Relaxed crystal structures

KNb2S4 (P-6m2), relaxed in r2SCAN:
{"group": "P-6m2", "cell": {"a": 6.775, "c": 8.005}, "sites": [["K", "1c", "1/3", "2/3", 0], ["K", "1e", "2/3", "1/3", 0], ["Nb", "1f", "2/3", "1/3", 0.5], ["Nb", "3k", 0.1619, 0.8381, 0.5], ["S", "2g", 0, 0, 0.3029], ["S", "6n", 0.4995, 0.5005, 0.3091]]}

CsNb2S4 (P-6m2), relaxed in r2SCAN:
{"group": "P-6m2", "cell": {"a": 6.792, "c": 8.704}, "sites": [["Cs", "1c", "1/3", "2/3", 0], ["Cs", "1e", "2/3", "1/3", 0], ["Nb", "1f", "2/3", "1/3", 0.5], ["Nb", "3k", 0.1626, 0.8374, 0.5], ["S", "2g", 0, 0, 0.3186], ["S", "6n", 0.4996, 0.5004, 0.3249]]}

CsNb2S4 (Pmm2), relaxed in r2SCAN:
{"group": "Pmm2", "cell": {"a": 6.784, "b": 8.735, "c": 5.884}, "sites": [["Cs", "1a", 0, 0, 0.005], ["Cs", "1c", 0.5, 0, 0.6096], ["Nb", "1b", 0, 0.5, -0.0237], ["Nb", "1d", 0.5, 0.5, -0.0299], ["Nb", "2f", 0.2533, 0.5, 0.47], ["S", "2g", 0, 0.3247, 0.3106], ["S", "2h", 0.5, 0.3234, 0.2991], ["S", "4i", 0.2488, 0.3245, 0.8049]]}

CsNb2Se4 (Pmm2), relaxed in r2SCAN:
{"group": "Pmm2", "cell": {"a": 7.046, "b": 9.133, "c": 6.119}, "sites": [["Cs", "1a", 0, 0, 0.028], ["Cs", "1c", 0.5, 0, 0.6518], ["Nb", "1b", 0, 0.5, 0.0181], ["Nb", "1d", 0.5, 0.5, 0.0135], ["Nb", "2f", 0.2508, 0.5, 0.4968], ["Se", "2g", 0, 0.3172, 0.3448], ["Se", "2h", 0.5, 0.3171, 0.3347], ["Se", "4i", 0.2493, 0.3226, 0.8381]]}

BaNbS3 (P63/mmc), relaxed in r2SCAN:
{"group": "P6_3/mmc", "cell": {"a": 6.925, "c": 5.713}, "sites": [["Ba", "2d", "1/3", "2/3", 0.75], ["Nb", "2a", 0, 0, 0], ["S", "6h", 0.1703, 0.3406, 0.25]]}

CsTaNbS4 (Pmm2), relaxed in r2SCAN:
{"group": "Pmm2", "cell": {"a": 6.764, "b": 8.747, "c": 5.861}, "sites": [["Cs", "1a", 0, 0, 0.033], ["Cs", "1c", 0.5, 0, 0.6352], ["Nb", "1b", 0, 0.5, -0.0001], ["Nb", "1d", 0.5, 0.5, -0.0049], ["Ta", "2f", 0.2521, 0.5, 0.5002], ["S", "2g", 0, 0.3256, 0.3385], ["S", "2h", 0.5, 0.3248, 0.3286], ["S", "4i", 0.2491, 0.3235, 0.8304]]}

CsTaNbSe4 (Pmm2), relaxed in r2SCAN:
{"group": "Pmm2", "cell": {"a": 7.042, "b": 9.126, "c": 6.103}, "sites": [["Cs", "1a", 0, 0, 0.024], ["Cs", "1c", 0.5, 0, 0.6213], ["Nb", "1b", 0, 0.5, -0.0141], ["Nb", "1d", 0.5, 0.5, -0.0204], ["Ta", "2f", 0.2533, 0.5, 0.4955], ["Se", "2g", 0, 0.3238, 0.328], ["Se", "2h", 0.5, 0.3228, 0.3168], ["Se", "4i", 0.2491, 0.3183, 0.8213]]}

CsTaNbS4 (P21/m), relaxed in r2SCAN:
{"group": "P2_1/m", "cell": {"a": 5.972, "b": 6.847, "c": 8.898, "beta": 103.98}, "sites": [["Cs", "2e", 0.7065, 0.25, 0.5095], ["Ta", "2a", 0, 0, 0], ["Nb", "2e", 0.5577, 0.25, 0.0017], ["S", "4f", 0.3945, 0.0054, 0.1751], ["S", "2e", 0.922, 0.25, 0.1878], ["S", "2e", 0.125, 0.25, 0.837]]}

CsTaNbS4 (Cmm2), relaxed in r2SCAN:
{"group": "Cmm2", "cell": {"a": 6.761, "b": 17.505, "c": 5.862}, "sites": [["Cs", "2a", 0, 0, 0.033], ["Cs", "2b", 0, 0.5, 0.6376], ["Nb", "4e", 0, 0.2496, 0.0025], ["Ta", "4c", 0.25, 0.25, 0.5034], ["S", "4e", 0, 0.1622, 0.3411], ["S", "4e", 0, 0.3372, 0.3349], ["S", "8f", 0.2504, 0.1619, 0.8345]]}

CsTaNbS4 (Pm), relaxed in r2SCAN:
{"group": "Pm", "cell": {"a": 6.766, "b": 8.741, "c": 5.861, "beta": 90}, "sites": [["Cs", "1a", 0, 0, 0.033], ["Cs", "1a", 0.5003, 0, 0.6355], ["Nb", "1b", 0.0024, 0.5, 0.0054], ["Nb", "1b", 0.254, 0.5, 0.5014], ["Ta", "1b", 0.5018, 0.5, -0.0006], ["Ta", "1b", 0.7506, 0.5, 0.5002], ["S", "2c", 0.0008, 0.3243, 0.3413], ["S", "2c", 0.5039, 0.3243, 0.328], ["S", "2c", 0.2528, 0.3239, 0.8366], ["S", "2c", 0.7515, 0.3247, 0.8332]]}
